Relaxed crystal structures

Mg4ZnS5 (R-3m), relaxed in r2SCAN+rVV10:
{"group": "R-3m", "cell": {"a": 3.651, "c": 44.663}, "sites": [["Zn", "3a", 0, 0, 0], ["Mg", "6c", 0, 0, 0.3992], ["Mg", "6c", 0, 0, 0.2003], ["S", "6c", 0, 0, 0.3014], ["S", "6c", 0, 0, 0.0994], ["S", "3b", 0, 0, 0.5]]}

Mg4ZnS5 (P3m1), relaxed in r2SCAN+rVV10:
{"group": "P3m1", "cell": {"a": 3.704, "c": 15.224}, "sites": [["S", "1b", "1/3", "2/3", 0], ["Mg", "1c", "2/3", "1/3", 0.081], ["S", "1a", 0, 0, 0.1895], ["Mg", "1b", "1/3", "2/3", 0.2787], ["S", "1c", "2/3", "1/3", 0.3862], ["Mg", "1a", 0, 0, 0.4753], ["S", "1b", "1/3", "2/3", 0.5828], ["Mg", "1c", "2/3", "1/3", 0.6717], ["S", "1a", 0, 0, 0.7812], ["Zn", "1b", "1/3", "2/3", 0.8574]]}

Mg4CdS5 (R-3m), relaxed in r2SCAN+rVV10:
{"group": "R-3m", "cell": {"a": 3.705, "c": 45.461}, "sites": [["Cd", "3a", 0, 0, 0], ["Mg", "6c", 0, 0, 0.4016], ["Mg", "6c", 0, 0, 0.1995], ["S", "6c", 0, 0, 0.2974], ["S", "6c", 0, 0, 0.1011], ["S", "3b", 0, 0, 0.5]]}

MgS (P-6m2), relaxed in r2SCAN+rVV10:
{"group": "P-6m2", "cell": {"a": 3.647, "c": 15.311}, "sites": [["Mg", "1c", "1/3", "2/3", 0], ["S", "2g", 0, 0, 0.1055], ["Mg", "2i", "2/3", "1/3", 0.2039], ["S", "2h", "1/3", "2/3", 0.302], ["Mg", "2g", 0, 0, 0.3997], ["S", "1f", "2/3", "1/3", 0.5]]}

NaMg3AlS5 (Cm), relaxed in r2SCAN+rVV10:
{"group": "Cm", "cell": {"a": 12.356, "b": 3.619, "c": 9.044, "beta": 120.12}, "sites": [["Al", "2a", 0.995, 0, 0.005], ["Na", "2a", 0.1977, 0, 0.8078], ["Mg", "2a", 0.404, 0, 0.611], ["Mg", "2a", 0.6033, 0, 0.4174], ["Mg", "2a", 0.7976, 0, 0.2114], ["S", "2a", 0.5895, 0, 0.9308], ["S", "2a", 0.817, 0, 0.7144], ["S", "2a", 0.993, 0, 0.4959], ["S", "2a", 0.1916, 0, 0.2997], ["S", "2a", 0.4124, 0, 0.1112]]}

NaMg3AlS5 (P1), relaxed in r2SCAN+rVV10:
{"group": "P1", "cell": {"a": 6.4, "b": 6.329, "c": 5.323, "alpha": 64.93, "beta": 65.16, "gamma": 80.13}, "sites": [["Mg", "1a", 0, 0, 0], ["Na", "1a", 0.1898, 0.602, 0.606], ["Mg", "1a", 0.3846, 0.2037, 0.2049], ["Mg", "1a", 0.5939, 0.7907, 0.8098], ["Al", "1a", 0.7987, 0.4048, 0.4442], ["S", "1a", 0.98, 0.0389, 0.4849], ["S", "1a", 0.1704, 0.5942, 0.1178], ["S", "1a", 0.4201, 0.1848, 0.6915], ["S", "1a", 0.622, 0.7748, 0.2968], ["S", "1a", 0.7731, 0.3882, 0.9012]]}

NaMg2AlS4 (Cm), relaxed in r2SCAN+rVV10:
{"group": "Cm", "cell": {"a": 12.344, "b": 3.625, "c": 6.356, "beta": 100.93}, "sites": [["Al", "2a", 0, 0, 0], ["Na", "2a", 0.2477, 0, 0.7509], ["Mg", "2a", 0.5032, 0, 0.509], ["Mg", "2a", 0.7519, 0, 0.2618], ["S", "2a", 0.6102, 0, 0.9005], ["S", "2a", 0.8897, 0, 0.6368], ["S", "2a", 0.1204, 0, 0.3522], ["S", "2a", 0.3861, 0, 0.1333]]}

Mg5SeS4 (R-3m), relaxed in r2SCAN+rVV10:
{"group": "R-3m", "cell": {"a": 3.707, "c": 45.409}, "sites": [["Se", "3a", 0, 0, 0], ["S", "6c", 0, 0, 0.4015], ["S", "6c", 0, 0, 0.1995], ["Mg", "6c", 0, 0, 0.2979], ["Mg", "6c", 0, 0, 0.101], ["Mg", "3b", 0, 0, 0.5]]}

Mg4CdS5 (C2/m), relaxed in r2SCAN+rVV10:
{"group": "C2/m", "cell": {"a": 12.302, "b": 3.706, "c": 9.092, "beta": 119.52}, "sites": [["Cd", "2a", 0, 0, 0], ["Mg", "4i", 0.2016, 0, 0.7971], ["Mg", "4i", 0.4025, 0, 0.6012], ["S", "4i", 0.6045, 0, 0.8951], ["S", "4i", 0.7972, 0, 0.6936], ["S", "2c", 0, 0, 0.5]]}

Mg4CdS5 (I4/m), relaxed in r2SCAN+rVV10:
{"group": "I4/m", "cell": {"a": 8.298, "c": 5.242}, "sites": [["Cd", "2a", 0, 0, 0], ["S", "2b", 0, 0, 0.5], ["S", "8h", 0.3076, 0.8955, 0], ["Mg", "8h", 0.3969, 0.1993, 0]]}
